Relaxed surfaces of Lu2CrO6 (C2/c)

Miller indices refer to the conventional cell with roughly a = 13.0 Å, b = 4.3 Å, c = 8.0 Å, beta = 108.8°. A slab's termination, or an adsorbate's site, needn't be the most stable one. Unless it was free, the lattice is the bulk crystal's, which may come from another functional.

A (310) slab (6 Cr, 12 Lu and 36 O atoms), relaxed in r2SCAN with the first 20 atoms held:
54
Lattice="8.0609 0 0 2.1439 8.8582 0 0 0 24.0495" pbc="T T F"
O 8.229 8.485 10.537
O 1.976 3.518 10.566
O 2.106 6.74 11.097
O 4.719 2.258 11.233
O 7.373 2.297 11.191
O 6.136 6.982 11.324
O 6.006 4.576 11.558
Cr 6.046 2.99 11.879
Lu 4.1 6.143 11.885
Lu 8.13 6.235 11.971
Lu 7.992 0.056 12.078
Lu 3.961 0.148 12.165
Cr 2.015 3.301 12.17
O 2.054 1.715 12.492
O 4.068 8.167 12.726
O 3.342 4.033 12.817
O 8.749 3.993 12.858
O 8.099 8.409 12.952
O 6.085 2.773 13.483
O 1.976 6.664 13.513
O 2.864 1.291 7.714
O 2.07 4.087 8.188
O 9.326 7.916 8.158
O 6.737 7.73 8.396
O 5.614 1.316 8.491
O 6.13 3.922 8.566
O 3.987 7.664 8.58
Cr 2.114 0.423 8.853
Cr 8.032 8.619 8.88
Lu 4.065 3.155 8.956
Lu 8.236 3.38 9.047
Lu 2.177 6.063 9.074
O 0.675 1.18 9.203
Lu 6.063 5.912 9.352
O 4.061 5.201 9.84
O 8.145 5.398 9.888
O 3.052 0.623 10.182
O 5.009 5.668 13.867
O 7.976 0.893 14.162
O 4 1.09 14.209
Lu 1.998 0.379 14.698
O 7.386 5.111 14.846
Lu 5.883 0.228 14.976
Lu 7.886 2.91 15.002
Lu 3.996 3.136 15.094
Cr 5.947 5.867 15.196
Cr 2.173 6.53 15.169
O 1.931 2.369 15.484
O 6.217 7.485 15.47
O 2.447 4.975 15.559
O 3.468 7.42 15.653
O 5.991 2.204 15.862
O 8.94 7.233 15.892
O 5.197 4.999 16.336

A (310) slab with H added as an adsorbate (6 Cr, 1 H, 12 Lu and 36 O atoms, net moment 1 μB), relaxed in r2SCAN with the first 35 atoms held:
55
Lattice="8.0609 0 0 2.1439 8.8582 0 0 0 24.0495" pbc="T T F"
O 2.864 1.291 6.464
O 2.07 4.087 6.938
O 9.326 7.916 6.908
O 6.737 7.73 7.146
O 5.614 1.316 7.241
O 6.13 3.922 7.316
O 3.987 7.664 7.33
Cr 2.114 0.423 7.603
Cr 8.032 8.619 7.63
Lu 4.065 3.155 7.706
Lu 8.236 3.38 7.797
Lu 2.177 6.063 7.824
O 0.675 1.18 7.953
Lu 6.063 5.912 8.102
O 4.061 5.201 8.59
O 8.145 5.398 8.638
O 3.052 0.623 8.932
O 1.976 3.518 9.316
O 8.229 8.485 9.287
O 2.106 6.74 9.847
O 7.373 2.297 9.941
O 4.719 2.258 9.983
O 6.136 6.982 10.074
O 6.006 4.576 10.308
Cr 6.046 2.99 10.629
Lu 4.1 6.143 10.635
Lu 8.13 6.235 10.721
Lu 7.992 0.056 10.828
Lu 3.961 0.148 10.915
Cr 2.015 3.301 10.92
O 2.054 1.715 11.242
O 4.068 8.167 11.476
O 3.342 4.033 11.567
O 8.749 3.993 11.608
O 8.099 8.409 11.702
O 6.026 2.858 12.308
O 2.018 6.637 12.468
O 7.954 0.964 12.917
O 4.823 5.552 12.855
O 4.039 1.207 12.984
O 7.424 5.327 13.309
Lu 2.014 0.479 13.388
Lu 7.982 3.092 13.506
Lu 5.914 0.292 13.649
Lu 3.912 3.344 13.586
Cr 6.025 6.001 13.912
O 1.924 2.55 14.047
O 6.196 7.654 13.977
Cr 2.204 6.647 14.102
O 3.465 7.622 14.529
O 2.518 5.119 14.593
O 8.92 7.372 14.74
O 6.071 2.373 14.762
O 5.675 5.304 15.3
H 6.086 2.493 15.718

A (310) slab (6 Cr, 12 Lu and 36 O atoms), relaxed in r2SCAN with the first 35 atoms held:
54
Lattice="8.0609 0 0 2.1439 8.8582 0 0 0 24.0495" pbc="T T F"
O 2.864 1.291 6.464
O 2.07 4.087 6.938
O 9.326 7.916 6.908
O 6.737 7.73 7.146
O 5.614 1.316 7.241
O 6.13 3.922 7.316
O 3.987 7.664 7.33
Cr 2.114 0.423 7.603
Cr 8.032 8.619 7.63
Lu 4.065 3.155 7.706
Lu 8.236 3.38 7.797
Lu 2.177 6.063 7.824
O 0.675 1.18 7.953
Lu 6.063 5.912 8.102
O 4.061 5.201 8.59
O 8.145 5.398 8.638
O 3.052 0.623 8.932
O 1.976 3.518 9.316
O 8.229 8.485 9.287
O 2.106 6.74 9.847
O 7.373 2.297 9.941
O 4.719 2.258 9.983
O 6.136 6.982 10.074
O 6.006 4.576 10.308
Cr 6.046 2.99 10.629
Lu 4.1 6.143 10.635
Lu 8.13 6.235 10.721
Lu 7.992 0.056 10.828
Lu 3.961 0.148 10.915
Cr 2.015 3.301 10.92
O 2.054 1.715 11.242
O 4.068 8.167 11.476
O 3.342 4.033 11.567
O 8.749 3.993 11.608
O 8.099 8.409 11.702
O 6.035 2.838 12.245
O 1.964 6.547 12.409
O 5.042 5.704 12.608
O 7.967 0.877 12.902
O 3.999 1.055 12.972
Lu 1.987 0.36 13.454
O 7.415 5.101 13.594
Lu 5.885 0.178 13.75
Lu 7.873 2.889 13.751
Lu 4.003 3.105 13.859
Cr 5.975 5.853 13.947
Cr 2.193 6.494 14.048
O 1.918 2.355 14.218
O 6.258 7.459 14.261
O 2.496 4.953 14.48
O 3.495 7.419 14.46
O 5.99 2.158 14.612
O 8.966 7.227 14.759
O 5.226 4.958 15.066

A (310) slab (6 Cr, 12 Lu and 36 O atoms), relaxed in HSE06+D4 with the first 35 atoms held:
54
Lattice="8.0609 0 0 2.1439 8.8582 0 0 0 24.0495" pbc="T T F"
O 2.864 1.291 6.464
O 2.07 4.087 6.938
O 9.326 7.916 6.908
O 6.737 7.73 7.146
O 5.614 1.316 7.241
O 6.13 3.922 7.316
O 3.987 7.664 7.33
Cr 2.114 0.423 7.603
Cr 8.032 8.619 7.63
Lu 4.065 3.155 7.706
Lu 8.236 3.38 7.797
Lu 2.177 6.063 7.824
O 0.675 1.18 7.953
Lu 6.063 5.912 8.102
O 4.061 5.201 8.59
O 8.145 5.398 8.638
O 3.052 0.623 8.932
O 1.976 3.518 9.316
O 8.229 8.485 9.287
O 2.106 6.74 9.847
O 7.373 2.297 9.941
O 4.719 2.258 9.983
O 6.136 6.982 10.074
O 6.006 4.576 10.308
Cr 6.046 2.99 10.629
Lu 4.1 6.143 10.635
Lu 8.13 6.235 10.721
Lu 7.992 0.056 10.828
Lu 3.961 0.148 10.915
Cr 2.015 3.301 10.92
O 2.054 1.715 11.242
O 4.068 8.167 11.476
O 3.342 4.033 11.567
O 8.749 3.993 11.608
O 8.099 8.409 11.702
O 6.04 2.828 12.218
O 1.943 6.525 12.427
O 5.09 5.727 12.59
O 7.965 0.859 12.908
O 3.988 1.014 12.991
Lu 1.973 0.32 13.461
O 7.401 5.057 13.607
Lu 5.886 0.141 13.751
Lu 7.871 2.855 13.775
Lu 3.985 3.042 13.892
Cr 5.979 5.818 13.938
Cr 2.18 6.459 14.045
O 1.911 2.308 14.249
O 6.273 7.392 14.294
O 3.48 7.362 14.449
O 2.456 4.932 14.467
O 5.98 2.119 14.607
O 8.98 7.19 14.765
O 5.203 4.924 15.018

A (310) slab with H added as an adsorbate (6 Cr, 1 H, 12 Lu and 36 O atoms, net moment 1 μB), relaxed in HSE06+D4 with the first 35 atoms held:
55
Lattice="8.0609 0 0 2.1439 8.8582 0 0 0 24.0495" pbc="T T F"
O 2.864 1.291 6.464
O 2.07 4.087 6.938
O 9.326 7.916 6.908
O 6.737 7.73 7.146
O 5.614 1.316 7.241
O 6.13 3.922 7.316
O 3.987 7.664 7.33
Cr 2.114 0.423 7.603
Cr 8.032 8.619 7.63
Lu 4.065 3.155 7.706
Lu 8.236 3.38 7.797
Lu 2.177 6.063 7.824
O 0.675 1.18 7.953
Lu 6.063 5.912 8.102
O 4.061 5.201 8.59
O 8.145 5.398 8.638
O 3.052 0.623 8.932
O 1.976 3.518 9.316
O 8.229 8.485 9.287
O 2.106 6.74 9.847
O 7.373 2.297 9.941
O 4.719 2.258 9.983
O 6.136 6.982 10.074
O 6.006 4.576 10.308
Cr 6.046 2.99 10.629
Lu 4.1 6.143 10.635
Lu 8.13 6.235 10.721
Lu 7.992 0.056 10.828
Lu 3.961 0.148 10.915
Cr 2.015 3.301 10.92
O 2.054 1.715 11.242
O 4.068 8.167 11.476
O 3.342 4.033 11.567
O 8.749 3.993 11.608
O 8.099 8.409 11.702
O 6.007 2.882 12.356
O 2.042 6.615 12.51
O 7.956 0.958 12.92
O 4.808 5.541 12.881
O 4.022 1.168 12.988
O 7.422 5.374 13.149
Lu 1.996 0.456 13.415
Lu 7.927 3.078 13.514
Lu 5.915 0.263 13.644
Lu 3.97 3.277 13.579
Cr 6.06 5.985 13.851
O 1.919 2.551 14.003
O 6.187 7.618 13.96
Cr 2.205 6.636 14.129
O 2.503 5.14 14.638
O 3.441 7.618 14.571
O 8.917 7.344 14.74
O 6.051 2.314 14.806
O 5.843 5.251 15.229
H 6.073 2.406 15.761
